Relaxed structures from a DFT study of these cases:
- an O vacancy with added H near the interface of La-doped HfO2/SiO2 on Si(001)
- an O vacancy near the interface of La-doped HfO2/SiO2 on Si(001)

They can include metastable forms and reference structures, such as a clean host or a free molecule. Learned potentials proposed many of the starting structures, and made any amorphous part.

A periodic cell (H5Hf29La4O127Si122, net moment 1 μB), relaxed in r2SCAN:
287
Lattice="10.8885 0 0 0 10.8885 0 -0.2157 0.2866 38.3443" pbc="T T T"
Si 7.337 1.508 0.166
Si 6.431 6.604 0.349
Si 3.555 9.477 0.304
Si 9.245 3.968 0.483
Si 4.301 4.356 0.519
Si 1.64 7.021 0.471
Si 9.944 10.043 0.509
Si 0.689 0.959 0.629
Si 5.523 2.632 1.512
Si 5.32 8.328 1.535
Si 8.013 5.507 1.723
Si 10.872 8.212 1.664
Si 2.505 0.036 1.79
Si 8.245 0.093 1.803
Si 10.756 2.784 1.831
Si 2.772 5.525 1.858
Si 4.039 1.415 2.955
Si 9.446 6.877 3.007
Si 6.73 9.599 2.975
Si 1.318 4.146 3.094
Si 6.725 4.056 3.057
Si 4.083 6.979 3.118
Si 1.257 9.53 3.182
Si 9.442 1.484 3.259
Si 5.369 0.06 4.366
Si 2.701 2.768 4.397
Si 5.402 5.503 4.402
Si 10.811 5.523 4.403
Si 8.088 8.235 4.373
Si 10.818 0.055 4.508
Si 8.052 2.817 4.54
Si 2.669 8.228 4.507
Si 1.339 1.418 5.809
Si 6.688 1.407 5.814
Si 4.018 4.159 5.769
Si 9.47 4.183 5.816
Si 1.282 6.853 5.811
Si 6.774 6.853 5.775
Si 4.041 9.614 5.804
Si 9.428 9.576 5.797
Si 10.837 2.795 7.139
Si 2.652 5.489 7.146
Si 5.399 8.221 7.129
Si 8.082 10.938 7.146
Si 2.686 0.066 7.18
Si 5.352 2.799 7.155
Si 8.123 5.531 7.179
Si 10.814 8.236 7.15
Si 4.014 1.444 8.543
Si 9.455 1.421 8.489
Si 1.302 4.141 8.518
Si 6.742 4.147 8.512
Si 4.025 6.862 8.492
Si 9.478 6.892 8.537
Si 1.304 9.584 8.523
Si 6.744 9.582 8.515
Si -0.043 0.1 9.855
Si 5.408 0.085 9.86
Si 2.632 2.779 9.888
Si 8.074 2.752 9.861
Si -0.037 5.523 9.861
Si 5.386 5.516 9.866
Si 2.667 8.2 9.867
Si 8.104 8.241 9.875
Si 9.473 4.126 11.149
Si 4.017 4.131 11.211
Si 6.754 6.873 11.237
Si 4.046 9.602 11.176
Si 9.466 9.641 11.19
Si 1.287 1.444 11.287
Si 6.715 1.428 11.302
Si 1.33 6.834 11.271
Si 8.115 5.43 12.503
Si -0.053 8.282 12.503
Si 5.286 2.783 12.649
Si 10.781 2.843 12.599
Si 2.686 5.419 12.63
Si 5.402 8.281 12.551
Si 2.722 10.951 12.552
Si 8.142 10.974 12.611
Si 9.499 6.832 13.766
Si 6.723 4.147 13.93
Si 4.069 6.873 13.874
Si 1.33 9.626 13.87
Si 9.441 1.502 14.004
Si 6.776 9.614 13.965
Si 3.919 1.416 14.096
Si 1.309 4.054 14.068
Si 0.336 0.462 15.089
Si 0.249 5.853 15.124
Si 7.943 7.915 15.096
Si 2.498 8.035 15.131
Si 5.656 5.791 15.21
Si 5.632 0.309 15.292
Si 7.795 2.601 15.332
Si 2.002 2.164 15.394
O 1.363 6.955 15.625
O 6.815 6.879 15.706
O 6.712 1.447 15.811
H 5.047 5.228 16.445
O 8.869 8.395 16.385
H -0.061 10.86 16.431
O 3.194 8.562 16.533
O 10.474 5.438 16.576
O 8.282 3.36 16.726
O 5.048 10.498 16.672
O 2.06 2.336 17.092
Si 3.813 9.767 17.386
O 2.649 10.789 17.785
Si 8.912 8.331 17.969
Si 10.546 5.665 18.14
Si 8.189 3.962 18.205
Si 1.931 1.251 18.3
O 7.26 5.288 18.339
O 9.418 9.755 18.51
O 9.921 7.142 18.589
O 7.454 7.965 18.567
O 0.38 0.849 18.668
O 9.647 4.465 18.77
O 1.138 5.622 18.807
O 4.367 9.151 18.807
O 7.601 2.835 19.196
Si 6.856 6.589 19.208
O 5.228 6.657 19.153
Si 10.314 10.707 19.46
O 2.596 1.716 19.716
Si 4.318 7.838 19.764
O 5.823 0.966 19.941
Si 2.069 5.794 20.107
O 2.834 7.228 20.078
O 3.228 4.678 20.203
Si 6.629 2.288 20.345
O 0.338 9.589 20.281
O 9.397 0.59 20.518
O 5.611 3.535 20.74
O 7.377 6.583 20.75
O 2.913 9.916 20.886
O 5.149 8.446 21.051
Hf 4.809 10.583 21.071
O 0.585 3.063 21.305
H 9.605 4.854 21.262
Si 4.294 4.273 21.353
O 1.006 5.657 21.398
La 9.989 7.524 21.438
Si 1.452 9.793 21.489
Hf 2.164 1.923 21.639
O 8.491 9.18 21.648
O 7.498 2.116 21.723
Si 0.003 4.399 21.906
Hf 8.392 0.277 22.183
O 4.987 5.505 22.152
O 1.124 0.297 22.277
O 3.976 0.957 22.325
Hf 6.824 8.255 22.33
O 3.438 3.411 22.413
O 1.122 8.529 22.395
O 6.343 10.383 22.404
La 7.304 4.525 22.669
O 7.928 6.76 23.111
O 10.444 4.266 23.439
O 9.671 0.506 23.611
O 2.691 6.814 23.604
O 10.244 7.456 23.735
O 5.335 8.102 23.826
O 1.955 2.029 23.947
Hf 4.507 6.356 23.943
O 5.741 2.764 24.029
Hf 4.001 1.818 24.19
O 7.587 9.094 24.317
Hf 1.197 7.826 24.4
Hf 0.532 0.783 24.585
O 6.29 5.258 24.552
O 1.403 9.863 24.911
Hf 8.672 7.487 24.972
O 4.214 10.851 24.972
Hf 5.867 9.721 25.233
O 0.872 5.931 25.309
Hf 10.665 4.273 25.493
O 9.014 5.517 25.604
O 10.364 2.172 25.697
Hf 5.941 3.74 25.838
O 4.175 5.749 25.847
O 4.2 2.668 26.171
O 2.236 7.867 26.274
O 9.86 8.46 26.251
O 7.643 2.95 26.351
O 4.767 8.65 26.515
O 1.873 0.853 26.63
Hf 2.761 9.831 26.555
O 6.674 10.847 26.647
O 1.481 3.954 26.786
Hf 2.302 5.875 26.777
O 7.416 7.427 26.818
Hf 9.116 1.975 27.404
O 6.326 5.061 27.401
Hf 5.381 6.873 27.359
O 9.844 4.086 27.49
Hf 8.311 5.5 27.569
O 9.654 10.911 27.702
Hf 3.15 1.962 27.796
O 4.041 10.877 27.908
Hf 8.977 8.82 27.989
O 3.783 5.947 28.272
O 1.043 6.112 28.365
O 1.683 9.556 28.369
Hf 6.113 0.346 28.519
O 9.239 6.848 28.692
O 10.697 2.132 28.776
Hf 0.634 4.035 28.793
O 7.58 1.8 28.903
O 4.996 2.118 29.019
O 2.482 3.382 29.121
O 7.4 9.633 29.052
Hf 0.314 11.053 29.151
O 5.75 7.26 29.277
O 8.054 4.653 29.432
O 2.233 0.913 29.527
O 10.315 9.173 29.483
Hf 1.111 7.721 29.683
O 3.179 8.01 29.752
Hf 3.204 10.025 29.963
Hf 6.696 3.311 30.127
O 5.213 10.219 30.128
Hf 4.101 6.184 30.233
O 5.101 4.45 30.477
O -0.071 4.646 30.633
Hf 6.446 8.651 30.647
O 2.136 5.821 30.805
Hf 9.069 5.896 30.849
O 8.068 7.606 30.9
O 10.695 7.159 31.03
O -0.104 0.534 31.148
La 3.569 2.346 31.128
O 1.491 9.251 31.151
O 6.097 2.012 31.619
O 1.168 2.908 31.717
O 5.07 7.456 31.723
O 7.833 4.272 31.838
Si 1.327 4.692 31.779
O 3.31 10.912 31.837
La 9.739 8.972 32.008
Si 0.038 1.795 32.166
O 9.424 2.346 32.259
O 2.943 4.332 32.479
O 7.227 9.6 32.45
O 9.247 6.529 32.938
Si 8.469 3.382 33.051
O 0.651 5.235 33.132
Hf 2.268 9.717 33.067
Si 6.008 1.968 33.251
Si 4.6 7.448 33.301
O 3.068 7.941 33.332
O 4.796 3.043 33.561
O 0.513 1.336 33.664
O 4.771 5.871 33.712
O 5.736 0.463 33.771
Si 3.949 4.458 33.751
O 0.283 9.74 33.845
O 7.362 2.551 33.883
Si 10.144 5.596 33.886
Si 6.459 9.873 33.874
O 9.325 4.209 34.116
O 5.479 8.573 34.074
O 3.042 10.659 34.613
Si 0.025 11.098 34.767
O 3.205 4.44 35.145
O 9.399 0.54 35.222
O 7.382 9.905 35.207
O 10.507 6.176 35.332
Si 2.609 0.406 36.022
O 2.744 2.022 35.994
O 0.984 11.007 36.058
Si 8.236 10.834 36.245
Si 2.494 3.581 36.313
O 0.947 4.067 36.333
Si 0.092 5.412 36.687
O 7.243 0.991 37.019
O 3.458 10.634 37.235
O 9.06 9.979 37.348
O 9.684 4.987 37.522
O 0.965 6.492 37.48
H 6.857 7.41 37.455
H 0.845 1.792 37.657
O 3.199 3.95 37.688
O 8.029 3.115 38.2
O 5.103 5.757 38.202
O 2.411 8.478 38.228

A periodic cell (H5Hf29La4O127Si122, charge +1), relaxed in r2SCAN:
287
Lattice="10.8885 0 0 0 10.8885 0 -0.2157 0.2866 38.3443" pbc="T T T"
Si 7.328 1.467 0.149
Si 6.384 6.587 0.317
Si 3.539 9.445 0.304
Si 9.202 3.954 0.461
Si 4.279 4.314 0.516
Si 1.624 6.992 0.513
Si 9.914 10.003 0.536
Si 0.639 0.935 0.598
Si 5.522 2.623 1.518
Si 5.299 8.317 1.529
Si 7.977 5.508 1.698
Si 10.859 8.201 1.692
Si 2.481 0.047 1.753
Si 8.227 0.089 1.816
Si 10.733 2.783 1.8
Si 2.769 5.504 1.875
Si 3.999 1.436 2.936
Si 9.399 6.887 2.996
Si 6.691 9.613 2.968
Si 6.699 4.077 3.052
Si 1.277 4.155 3.083
Si 4.06 6.992 3.118
Si 9.417 1.509 3.246
Si 1.237 9.563 3.173
Si 5.332 0.092 4.351
Si 2.67 2.797 4.389
Si 5.383 5.533 4.405
Si 10.776 5.551 4.388
Si 8.056 8.264 4.365
Si 10.797 0.094 4.502
Si 8.035 2.853 4.531
Si 2.647 8.267 4.499
Si 1.308 1.467 5.805
Si 6.652 1.454 5.792
Si 3.981 4.205 5.758
Si 9.439 4.23 5.809
Si 1.242 6.901 5.789
Si 6.742 6.901 5.773
Si 9.393 9.622 5.78
Si 4.007 9.665 5.796
Si 8.05 0.109 7.129
Si 5.325 2.857 7.144
Si 10.812 2.862 7.133
Si 2.62 5.555 7.131
Si 5.369 8.286 7.122
Si 10.782 8.294 7.14
Si 2.662 0.129 7.179
Si 8.098 5.588 7.175
Si 3.982 1.526 8.54
Si 9.415 1.5 8.465
Si 1.268 4.223 8.51
Si 6.702 4.223 8.501
Si 3.983 6.943 8.476
Si 9.441 6.962 8.531
Si 1.266 9.658 8.509
Si 6.704 9.662 8.503
Si 10.81 0.194 9.83
Si 5.377 0.174 9.863
Si 8.047 2.841 9.852
Si 2.614 2.89 9.891
Si 5.344 5.607 9.852
Si 10.824 5.612 9.866
Si 2.638 8.293 9.867
Si 8.061 8.322 9.866
Si 9.44 4.22 11.144
Si 9.42 9.744 11.148
Si 3.977 4.27 11.229
Si 6.691 6.971 11.23
Si 4.008 9.704 11.182
Si 1.252 1.549 11.257
Si 6.675 1.54 11.295
Si 1.297 6.942 11.273
Si 2.684 0.19 12.549
Si 8.07 5.534 12.488
Si 10.793 8.418 12.474
Si 8.11 0.181 12.584
Si 10.766 2.952 12.599
Si 5.345 8.384 12.582
Si 5.257 2.926 12.654
Si 2.662 5.568 12.683
Si 9.443 6.973 13.703
Si 1.263 9.777 13.85
Si 9.422 1.584 13.961
Si 6.698 4.279 13.951
Si 4.006 7.043 13.982
Si 6.731 9.745 13.951
Si 3.863 1.579 14.081
Si 1.269 4.192 14.088
Si 0.299 0.595 15.124
Si 0.169 6.007 15.081
Si 7.917 8.058 15.078
Si 5.57 0.463 15.242
Si 5.628 5.924 15.249
Si 2.387 8.253 15.214
Si 7.804 2.684 15.285
Si 1.958 2.319 15.484
O 1.26 7.128 15.61
O 6.772 7.046 15.677
O 6.68 1.567 15.753
O 8.885 8.528 16.324
H 10.79 10.947 16.443
H 5.042 5.351 16.487
O 10.285 5.573 16.454
O 2.886 8.965 16.635
O 4.901 10.705 16.594
O 8.435 3.336 16.651
O 2.037 2.501 17.169
Si 3.723 10.063 17.458
Si 9.012 8.432 17.909
O 7.399 5.439 17.951
Si 10.591 5.762 18.014
Si 8.278 4.077 18.067
O 2.836 0.281 18.236
O 1.28 5.724 18.329
O 9.548 9.845 18.424
Si 1.844 1.568 18.507
O 10.022 7.251 18.484
O 0.302 1.036 18.602
O 7.582 8.071 18.567
O 9.72 4.553 18.696
O 4.498 9.344 18.738
Si 7.048 6.598 19.034
O 5.419 6.754 19.004
O 7.522 3.068 19.068
Si 10.245 10.903 19.415
O 5.707 1.11 19.571
O 2.936 7.465 19.622
Si 4.472 7.911 19.581
Si 2.012 6.108 19.738
O 2.156 2.182 19.986
O 3.156 4.976 19.961
Si 6.411 2.465 20.057
O 9.118 0.755 20.284
O 5.417 3.714 20.443
O 0.256 9.964 20.413
O 7.694 6.279 20.473
Hf 4.687 10.65 20.654
O 0.849 6.248 20.812
O 5.202 8.566 20.908
O 2.852 10.022 20.956
Si 4.246 4.653 21.084
La 9.997 7.598 21.346
H 10.12 3.03 21.43
O 7.175 2.215 21.48
O 8.258 9.35 21.596
Si 1.393 10.075 21.605
O 4.084 1.306 21.834
O 5.064 5.872 21.793
Hf 8.111 0.452 21.935
Hf 2.349 2.309 22.014
O 3.447 3.989 22.335
La 7.337 4.672 22.299
O 5.991 10.6 22.327
O 1.259 0.565 22.46
Hf 6.661 8.426 22.459
O 0.976 8.812 22.476
Si 10.106 2.725 22.886
O 7.778 6.873 23.01
O 9.448 1.255 23.137
O 0.758 2.841 23.452
O 2.64 6.928 23.488
Hf 4.796 0.963 23.746
O 9.347 3.913 23.684
O 10.216 7.362 23.657
Hf 4.394 6.185 23.769
O 5.299 7.921 23.938
O 2.984 1.787 24.081
O 6.289 2.036 24.218
O 6.02 4.81 24.167
O 7.504 9.22 24.22
Hf 1.155 7.872 24.32
Hf 1.256 1.061 24.838
Hf 8.647 7.466 24.882
O 1.552 9.95 24.92
O 0.851 5.783 25.123
O 4.499 10.436 25.111
Hf 10.558 4.226 25.504
Hf 6.055 9.222 25.644
Hf 6.231 3.465 25.676
O 9.031 5.622 25.701
O 4.086 5.799 25.739
O 10.599 2.078 25.791
O 9.664 8.617 26.104
O 2.03 7.841 26.224
O 6.986 7.48 26.319
O 7.991 2.969 26.403
O 4.692 2.598 26.512
O 2.208 0.862 26.627
Hf 2.236 5.831 26.641
Hf 2.874 9.683 26.578
O 1.497 3.949 26.796
O 4.54 8.423 26.789
O 7.07 10.247 27.073
O 6.43 4.956 27.181
Hf 5.282 6.611 27.32
Hf 9.337 1.992 27.538
O 9.987 4.102 27.586
Hf 8.358 5.372 27.629
O 9.848 10.948 27.765
Hf 3.533 1.832 27.881
Hf 8.898 9.064 27.894
O 4.26 10.728 28.004
O 3.692 5.722 28.236
O 0.994 6.107 28.289
O 8.918 7.066 28.346
O 1.789 9.505 28.374
Hf 6.284 11.034 28.797
O 0.036 2.118 28.868
Hf 0.917 4.033 28.866
O 7.718 1.71 28.976
O 2.693 3.177 29.111
O 5.171 1.887 29.306
O 5.716 7.053 29.262
Hf 0.447 11.014 29.267
O 10.348 9.127 29.389
O 8.067 4.593 29.525
Hf 1.027 7.707 29.544
O 7.623 9.605 29.518
O 2.376 0.755 29.625
O 3.073 7.779 29.868
Hf 3.27 9.833 30.006
Hf 4.059 5.958 30.192
O 5.269 9.948 30.238
Hf 6.774 3.16 30.251
O 5.17 4.3 30.51
O 2.108 5.248 30.582
O -0.122 4.39 30.722
Hf 6.461 8.343 30.721
O 10.689 6.992 30.888
O 8.078 7.307 30.945
Hf 9.115 5.639 31.038
O 1.426 9.207 31.117
O -0.155 0.431 31.203
La 3.633 2.171 31.232
O 6.177 1.888 31.769
O 1.206 2.698 31.829
Si 1.316 4.429 31.809
O 5.027 7.202 31.763
La 9.696 8.867 31.87
O 3.368 10.685 31.888
O 7.869 4.107 31.987
Si 0.031 1.633 32.272
O 9.431 2.19 32.444
O 2.981 4.217 32.535
O 7.225 9.346 32.544
O 9.331 6.401 33
O 0.692 5.075 33.147
Hf 2.225 9.54 33.062
Si 8.492 3.24 33.228
Si 4.55 7.271 33.335
O 3.009 7.755 33.317
Si 6.039 1.835 33.391
O 0.526 1.131 33.741
O 4.803 2.895 33.681
O 5.768 0.31 33.847
Si 3.947 4.316 33.833
O 4.762 5.73 33.843
O 0.215 9.545 33.829
Si 10.223 5.473 33.948
Si 6.431 9.685 33.934
O 7.367 2.445 34.07
O 5.391 8.43 34.107
O 9.373 4.11 34.242
O 2.976 10.524 34.607
Si -0.015 10.871 34.793
O 9.359 0.347 35.236
O 3.151 4.297 35.201
O 7.309 9.727 35.306
O 10.621 6.11 35.355
O 2.636 1.888 36.034
Si 2.55 11.154 36.016
O 0.94 10.787 36.097
Si 8.186 10.698 36.274
Si 2.448 3.45 36.371
O 0.915 3.973 36.447
Si 0.1 5.352 36.736
O 7.232 0.917 37.029
O 3.459 10.547 37.219
H 6.795 7.395 37.42
O 9.003 9.883 37.414
O 9.632 4.989 37.51
H 0.724 1.725 37.594
O 0.954 6.425 37.555
O 3.188 3.817 37.737
O 7.999 3.088 38.182
O 5.049 5.737 38.188
O 2.385 8.447 38.261

A periodic cell (H5Hf29La4O127Si122, charge +1), relaxed in r2SCAN:
287
Lattice="10.8885 0 0 0 10.8885 0 -0.2157 0.2866 38.3443" pbc="T T T"
Si 7.34 1.514 0.143
Si 6.418 6.618 0.324
Si 3.555 9.49 0.291
Si 9.242 3.983 0.461
Si 4.292 4.365 0.511
Si 1.638 7.03 0.457
Si 9.941 10.051 0.501
Si 0.678 0.976 0.604
Si 5.523 2.644 1.497
Si 5.314 8.341 1.523
Si 8.006 5.525 1.7
Si 10.872 8.225 1.654
Si 2.497 0.057 1.768
Si 8.241 0.107 1.793
Si 10.749 2.799 1.816
Si 2.769 5.54 1.852
Si 4.028 1.437 2.937
Si 6.719 4.077 3.039
Si 9.434 6.896 2.989
Si 6.721 9.617 2.959
Si 1.306 4.165 3.078
Si 4.074 7 3.106
Si 9.433 1.504 3.245
Si 1.251 9.555 3.166
Si 5.357 0.081 4.349
Si 2.69 2.79 4.383
Si 5.394 5.523 4.39
Si 10.797 5.544 4.388
Si 8.077 8.255 4.359
Si 10.809 0.077 4.498
Si 8.044 2.839 4.527
Si 2.659 8.253 4.497
Si 1.328 1.444 5.796
Si 6.675 1.429 5.798
Si 4.005 4.183 5.755
Si 9.459 4.207 5.803
Si 1.267 6.876 5.795
Si 6.762 6.877 5.762
Si 4.031 9.639 5.792
Si 9.414 9.598 5.783
Si 8.067 0.072 7.136
Si 5.337 2.821 7.145
Si 10.824 2.822 7.131
Si 2.637 5.513 7.136
Si 5.386 8.247 7.123
Si 10.798 8.259 7.141
Si 2.676 0.092 7.171
Si 8.11 5.554 7.17
Si 9.439 1.448 8.476
Si 3.998 1.471 8.537
Si 1.287 4.168 8.514
Si 6.724 4.173 8.499
Si 4.008 6.889 8.482
Si 9.461 6.918 8.53
Si 1.288 9.612 8.508
Si 6.727 9.611 8.511
Si 10.829 0.127 9.846
Si 5.388 0.113 9.864
Si 2.618 2.808 9.894
Si 8.057 2.78 9.855
Si 5.363 5.537 9.861
Si 10.831 5.551 9.862
Si 2.652 8.234 9.865
Si 8.088 8.269 9.881
Si 9.452 4.151 11.145
Si 4.001 4.163 11.221
Si 6.725 6.896 11.231
Si 4.022 9.635 11.184
Si 9.455 9.676 11.187
Si 1.266 1.466 11.285
Si 6.696 1.461 11.3
Si 1.311 6.871 11.266
Si 8.09 5.451 12.507
Si -0.068 8.322 12.515
Si 8.131 0.12 12.613
Si 10.754 2.869 12.606
Si 2.667 5.458 12.639
Si 5.372 8.305 12.563
Si 2.695 10.976 12.581
Si 5.268 2.815 12.669
Si 9.47 6.867 13.748
Si 4.035 6.909 13.901
Si 1.3 9.658 13.914
Si 9.417 1.535 14.023
Si 6.705 4.179 13.952
Si 6.762 9.644 13.95
Si 3.895 1.451 14.119
Si 1.279 4.098 14.063
Si 0.307 0.505 15.124
Si 0.198 5.88 15.124
Si 7.924 7.947 15.098
Si 5.628 5.821 15.229
Si 2.465 8.06 15.189
Si 5.617 0.323 15.287
Si 1.963 2.224 15.423
Si 7.771 2.634 15.372
O 1.318 6.973 15.636
O 6.785 6.92 15.693
O 6.688 1.464 15.796
O 8.869 8.409 16.362
H 5.024 5.256 16.464
O 10.367 5.443 16.532
H -0.082 10.946 16.481
O 3.169 8.573 16.593
O 5.066 10.464 16.645
O 8.219 3.363 16.782
O 1.967 2.429 17.103
Si 3.786 9.836 17.377
O 2.638 10.912 17.618
Si 8.932 8.37 17.954
Si 10.491 5.678 18.1
Si 8.127 4.018 18.248
Si 1.946 1.316 18.308
O 7.231 5.375 18.299
O 9.48 9.799 18.418
O 1.129 5.655 18.639
O 9.897 7.153 18.556
O 7.466 8.053 18.557
O 0.452 0.824 18.779
O 9.602 4.5 18.777
O 4.273 9.339 18.869
O 5.2 6.827 18.984
Si 6.814 6.684 19.151
O 7.466 2.958 19.262
Si 10.336 10.655 19.486
O 2.705 1.765 19.661
Si 4.28 7.929 19.694
O 5.807 0.907 19.862
O 3.369 4.815 19.881
Si 2.128 5.848 19.875
O 2.779 7.34 19.899
O 0.3 9.473 20.281
Si 6.532 2.247 20.357
O 9.387 0.532 20.512
O 7.218 6.63 20.719
O 5.402 3.384 20.808
O 5.016 8.481 21.047
O 2.739 10.232 20.999
Hf 4.789 10.62 21.064
Si 4.141 4.313 21.21
O 1.225 5.56 21.233
O 0.672 2.879 21.394
La 9.887 7.18 21.52
Si 1.322 9.662 21.549
Hf 2.134 1.527 21.594
O 7.412 2.031 21.706
O 8.486 9.087 21.664
H 9.347 4.97 21.797
O 2.908 3.689 22.143
O 4.835 5.463 22.111
Hf 8.367 0.198 22.163
Si 1.214 4.172 22.151
O 4.058 1.147 22.293
Hf 6.778 8.231 22.308
O 6.314 10.355 22.342
O 1.236 8.338 22.396
O 0.855 11.006 22.367
La 7.233 4.496 22.536
O 7.86 6.732 23.088
O 0.562 4.333 23.586
O 9.528 0.471 23.682
O 10.225 7.404 23.744
O 2.003 1.832 23.834
O 2.59 6.554 23.809
O 5.252 8.057 23.805
O 5.568 2.744 24.005
Hf 4.484 6.285 23.965
Hf 3.956 1.655 24.345
O 7.542 9.012 24.294
Hf 0.452 0.706 24.533
O 6.263 5.209 24.493
Hf 1.158 7.776 24.473
Hf 8.637 7.397 24.952
O 1.333 9.82 24.954
O 4.214 10.682 24.97
Hf 5.895 9.603 25.299
Hf -0.128 4.285 25.477
O 8.981 5.396 25.516
O 0.67 6.109 25.63
O 10.404 2.166 25.658
Hf 5.958 3.696 25.796
O 4.228 5.686 25.894
O 4.252 2.591 26.223
O 9.807 8.447 26.207
O 7.646 2.859 26.293
O 2.328 7.868 26.268
O 1.985 0.863 26.567
O 4.82 8.575 26.599
Hf 2.78 9.815 26.574
O 6.674 10.82 26.641
O 1.532 3.968 26.749
Hf 2.336 5.885 26.796
O 7.428 7.353 26.797
Hf 9.147 1.948 27.362
O 6.371 4.977 27.399
Hf 5.415 6.787 27.393
O 9.877 4.05 27.483
Hf 8.352 5.442 27.539
O 9.686 10.886 27.692
Hf 3.184 1.926 27.843
O 4.067 10.834 27.934
Hf 9.004 8.781 27.978
O 3.797 5.915 28.309
O 1.108 6.083 28.418
O 1.698 9.545 28.374
Hf 6.15 0.318 28.523
O 9.274 6.805 28.662
O -0.154 2.1 28.755
Hf 0.654 4.017 28.791
O 7.607 1.782 28.884
O 7.417 9.59 29.027
O 5.016 2.08 29.051
O 2.496 3.361 29.128
Hf 0.32 11.03 29.176
O 5.788 7.194 29.309
O 8.078 4.63 29.422
O 2.247 0.885 29.539
O 10.331 9.142 29.483
Hf 1.136 7.703 29.697
O 3.205 7.993 29.773
Hf 3.239 10.004 29.965
Hf 6.715 3.288 30.118
O 5.251 10.192 30.138
Hf 4.121 6.158 30.264
O 5.115 4.418 30.497
O -0.042 4.618 30.629
Hf 6.469 8.615 30.642
Hf 9.09 5.872 30.83
O 2.169 5.802 30.853
O 8.106 7.59 30.878
O -0.17 7.127 31.031
O -0.101 0.518 31.166
La 3.591 2.327 31.153
O 1.503 9.239 31.163
O 6.125 1.996 31.625
O 1.189 2.884 31.724
O 5.093 7.444 31.741
O 7.853 4.26 31.834
Si 1.344 4.666 31.794
O 3.341 10.885 31.842
La 9.757 8.939 32.014
Si 0.055 1.781 32.179
O 9.451 2.348 32.282
O 2.95 4.294 32.519
O 7.248 9.565 32.455
O 9.257 6.527 32.93
Si 8.481 3.38 33.058
O 0.648 5.203 33.139
Hf 2.285 9.697 33.065
Si 6.034 1.95 33.254
Si 4.619 7.433 33.314
O 3.087 7.927 33.351
O 4.821 3.023 33.577
O 0.535 1.32 33.677
O 4.792 5.854 33.719
O 5.762 0.444 33.772
Si 3.977 4.439 33.768
O 7.383 2.537 33.892
Si 10.144 5.593 33.88
O 0.301 9.721 33.859
Si 6.476 9.851 33.871
O 9.312 4.219 34.136
O 5.496 8.557 34.094
O 3.058 10.661 34.609
Si 0.045 11.08 34.771
O 9.421 0.532 35.234
O 3.257 4.436 35.178
O 7.398 9.892 35.21
O 10.515 6.19 35.322
Si 2.622 0.404 36.012
O 2.745 2.021 36.008
O 1.001 10.992 36.071
Si 8.246 10.829 36.234
Si 2.5 3.581 36.314
O 0.956 4.076 36.317
Si 0.099 5.419 36.666
O 7.254 0.993 37.012
O 3.478 10.641 37.232
H 6.839 7.426 37.431
O 9.053 9.975 37.356
O 9.692 4.995 37.511
O 0.967 6.495 37.477
H 0.813 1.814 37.63
O 3.166 3.943 37.716
O 8.021 3.13 38.194
O 5.088 5.769 38.194
O 2.41 8.49 38.227
